Relaxed structures: R-3c TeO3(0001) on R-3m Ba2PCl(0001)

2 cells of TeO3(0001) on 2 of Ba2PCl(0001), with [2-1-10] along [2-1-10]; the film is strained by −4.9% and −4.9% in the plane and +3.0% along its normal. The learned potential PET-MAD placed the film on the substrate, for up to three pairs of terminations. DFT then relaxed up to 6 Å on each side of the interface, with the rest of the substrate held and the rest of the film rigid, and the same atoms of each slab alone.

The interface (12 Ba, 6 Cl, 54 O, 6 P and 18 Te atoms), relaxed in r2SCAN+rVV10:
96
Lattice="2.3223 4.0223 0 -6.9668 4.0223 0 0 0 57.6" pbc="T T F"
Cl 0.068 5.323 7.142
Ba -2.21 3.953 8.859
Ba 2.219 4.08 9.01
P -2.333 6.705 10.572
P 0.005 2.676 10.688
Ba -4.603 5.333 12.287
Ba -0.044 5.386 12.317
Cl 0 0 14.386
Cl -2.322 4.022 14.386
Ba -4.645 2.681 16.423
Ba 0 2.682 16.423
P -2.322 1.341 18.108
P -4.645 5.363 18.108
Ba 0 0 19.792
Ba -2.322 4.022 19.792
Cl -4.645 2.682 21.829
Cl 0 2.682 21.829
Ba -0.122 5.195 23.917
Ba -4.577 5.515 23.906
P 0.073 0.216 25.476
P -2.493 3.798 25.525
Ba -2.566 6.46 27.658
Ba 0.146 3.216 27.917
Cl -4.625 4.905 29.09
O -1.247 4.992 29.311
O -4.832 7.534 29.469
O -0.754 2.038 29.863
Te -2.245 4.33 30.848
Te -0.095 0.647 30.876
O -1.646 5.917 31.783
O 0.687 4.478 31.94
O -3.854 7.294 31.897
O 0.841 1.829 32.061
O -3.835 4.528 32.105
O -1.502 3.157 32.167
Te -4.661 3.175 33.091
Te 0.058 3.153 33.196
O -3.088 5.866 34.247
O -0.742 1.823 34.302
O -3.119 3.107 34.269
O 1.601 3.163 34.283
O -5.385 4.485 34.316
O -0.715 4.505 34.285
Te -2.3 1.828 35.402
Te -4.609 5.829 35.403
O 0.795 1.809 36.526
O -1.509 3.139 36.541
O -3.824 4.515 36.535
O 0.821 4.515 36.535
O -1.528 5.831 36.526
O -3.831 7.162 36.541
Te 0.036 0.471 37.653
Te -2.286 4.494 37.653
O -0.741 1.831 38.761
O -3.043 3.16 38.785
O 1.601 3.16 38.785
O -5.393 4.477 38.773
O -0.748 4.477 38.773
O -3.063 5.853 38.761
Te -4.609 3.154 39.892
Te 0.035 3.154 39.892
O 0.821 1.834 41.013
O -1.528 3.149 41.004
O -3.831 4.48 41.02
O 0.813 4.48 41.02
O -1.502 5.856 41.013
O -3.85 7.172 41.004
Te -2.286 1.812 42.132
Te -4.609 5.834 42.132
O -3.063 3.171 43.24
O 1.582 3.171 43.24
O -0.748 1.795 43.251
O -5.365 4.501 43.264
O -0.721 4.501 43.264
O -3.071 5.817 43.251
Te 0.027 0.469 44.371
Te -2.266 4.491 44.368
O 0.822 1.769 45.536
O -1.499 3.171 45.544
O -3.825 4.529 45.522
O -1.493 5.831 45.512
O -3.822 7.189 45.515
O 0.82 4.466 45.556
Te -4.588 3.174 46.593
Te 0.059 3.102 46.677
O -3.036 3.137 47.719
O 1.651 3.075 47.736
O -3.004 5.825 47.684
O -0.723 1.79 47.83
O -0.691 4.358 47.985
O -5.308 4.343 48.068
Te -2.381 1.844 48.947
Te -4.466 5.827 48.911
O -2.983 4.774 49.934
O -1.897 5.627 50.132
O -5.157 6.552 50.402

The strained slab of R-3c TeO3(0001) alone (54 O and 18 Te atoms), relaxed in r2SCAN+rVV10:
72
Lattice="2.3223 4.0223 0 -6.9668 4.0223 0 0 0 34.56" pbc="T T F"
O -2.258 4.756 6.744
O -6.857 4.034 6.781
O -1.162 2.366 7.584
Te -0.207 0.789 8.333
Te -2.079 4.055 8.354
O -3.815 4.245 9.174
O -1.636 5.734 9.301
O 0.571 4.423 9.376
O -3.938 7.338 9.389
O 0.832 1.86 9.502
O -1.612 3.097 9.91
Te -4.695 3.075 10.454
Te 0.073 3.121 10.735
O -3.136 5.777 11.62
O -5.357 4.462 11.671
O -0.721 1.757 11.792
O -3.208 3.062 11.765
O 1.616 3.138 11.777
O -0.714 4.459 11.796
Te -2.307 1.8 12.874
Te -4.596 5.761 12.856
O 0.797 1.759 13.986
O -1.507 3.09 14.002
O -3.822 4.466 13.995
O 0.823 4.466 13.995
O -1.525 5.782 13.986
O -3.829 7.112 14.002
Te 0.038 0.422 15.113
Te -2.284 4.444 15.113
O -0.738 1.781 16.221
O -3.041 3.111 16.246
O 1.604 3.111 16.246
O -5.39 4.427 16.233
O -0.746 4.427 16.233
O -3.061 5.803 16.221
Te -4.607 3.105 17.352
Te 0.038 3.105 17.352
O 0.823 1.785 18.473
O -1.525 3.1 18.464
O -3.829 4.431 18.48
O 0.816 4.431 18.48
O -1.499 5.807 18.473
O -3.848 7.122 18.464
Te -2.284 1.763 19.592
Te -4.606 5.785 19.592
O -0.746 1.746 20.711
O -3.061 3.122 20.7
O 1.584 3.122 20.7
O -5.363 4.451 20.724
O -0.719 4.451 20.724
O -3.068 5.768 20.711
Te 0.03 0.42 21.831
Te -2.264 4.442 21.829
O 0.824 1.719 22.996
O -1.497 3.122 23.004
O 0.823 4.417 23.016
O -3.822 4.48 22.983
O -1.491 5.782 22.972
O -3.82 7.139 22.975
Te -4.585 3.125 24.054
Te 0.061 3.053 24.137
O -3.002 5.776 25.145
O 1.653 3.026 25.196
O -3.034 3.087 25.179
O -0.721 1.741 25.29
O -0.688 4.309 25.445
O -5.306 4.293 25.528
Te -2.378 1.795 26.407
Te -4.464 5.777 26.371
O -2.981 4.724 27.395
O -1.895 5.577 27.592
O -5.154 6.503 27.862
